Relaxed point defects in Mg2TeO5 (C2/c)

Each is one defect in a periodic cell, named by the atoms that it adds and removes. Nearby atoms may have rearranged, and its site needn't be the most stable one. Unless it was free, the lattice is the bulk crystal's, which may come from another functional.

One O vacancy (Mg24O59Te12, charge +2), loosely relaxed in r2SCAN:
95
Lattice="-10.3601 0 -0.01 -2.444 7.7298 -6.6454 -2.444 -7.7298 -6.6454" pbc="T T T"
Te -4.891 0.022 -13.248
O -13.861 0.718 -12.198
Mg -9.338 -0.051 -11.756
O -5.656 -0.944 -11.591
O -10.767 1.654 -11.64
Mg -12.191 -0.075 -11.522
O -12.913 -1.827 -10.915
O -7.612 0.817 -10.938
O -10.525 -0.914 -10.288
O -5.37 -3.501 -10.243
Te -11.449 -2.563 -10.005
Te -11.432 2.586 -9.967
Te -6.442 -0.206 -9.929
O -7.342 -1.768 -9.697
O -12.356 0.948 -9.674
O -6.957 3.349 -9.705
O -9.992 -3.288 -9.078
O -4.859 -0.678 -9.077
O -9.958 1.846 -9.062
O -4.737 4.423 -8.987
Mg -10.659 -5.054 -8.487
Mg -10.674 0.095 -8.423
O -6.88 0.934 -8.382
Mg -10.671 5.234 -8.393
Mg -3.18 -5.052 -8.258
O -6.976 -4.24 -8.312
Mg -5.507 -2.585 -8.345
O -12.134 -1.621 -8.337
Mg -8.367 2.657 -8.257
O -12.096 3.506 -8.303
Mg -8.459 -2.537 -8.153
Mg -3.182 0.074 -8.217
Mg -3.176 5.271 -8.175
Mg -5.463 2.787 -8.137
O -9.038 4.429 -7.659
O -9.116 -5.889 -7.597
O -3.887 -3.311 -7.573
O -9.045 -0.698 -7.644
O -3.877 1.832 -7.626
O -11.843 -4.161 -7.059
O -6.71 -1.649 -6.957
O -6.706 -6.778 -6.927
O -11.863 0.929 -6.941
O -6.711 3.528 -6.871
O -11.899 6.107 -6.891
Te -7.669 -5.153 -6.659
Te -12.782 -2.542 -6.688
Te -12.787 2.564 -6.66
Te -7.641 5.172 -6.65
Te -7.638 -0.017 -6.614
O -8.6 -3.516 -6.355
O -3.381 -0.931 -6.374
O -8.525 1.642 -6.389
O -3.389 4.191 -6.376
O -8.569 6.808 -6.386
O -3.294 -6.026 -6.243
O -6.231 -4.392 -5.723
O -11.335 -1.835 -5.73
O -6.162 0.711 -5.719
O -11.356 3.305 -5.704
O -6.19 5.907 -5.698
Mg -11.88 -5.107 -5.344
Mg -6.888 -2.65 -5.06
Mg -12.034 -0.073 -5.084
Mg -6.887 2.478 -5.065
Mg -12.047 5.048 -5.054
Mg -4.611 -5.107 -5.04
O -3.039 -3.535 -5.002
O -8.314 -0.936 -4.984
O -3.118 1.638 -4.988
O -8.344 4.242 -5.016
Mg -4.629 4.971 -4.968
Mg -9.761 -2.642 -4.859
Mg -4.572 -0.128 -4.874
Mg -9.761 2.493 -4.908
O -10.449 -4.415 -4.259
O -5.214 -1.96 -4.275
O -10.445 0.731 -4.254
O -5.273 3.242 -4.285
O -8.076 -3.499 -3.613
O -2.86 -0.959 -3.618
O -8.078 1.635 -3.628
Te -3.733 -2.616 -3.323
Te -9.005 0.005 -3.304
Te -3.818 2.554 -3.326
O -9.924 3.52 -3.079
O -9.921 -1.633 -3.013
O -4.719 0.897 -3.03
O -7.548 -0.727 -2.383
O -2.365 1.862 -2.355
Mg -3.064 0.079 -1.765
O -4.462 -1.686 -1.673
Mg -5.953 0.085 -1.583
O -9.668 0.948 -1.617
O -1.457 -0.677 -0.903
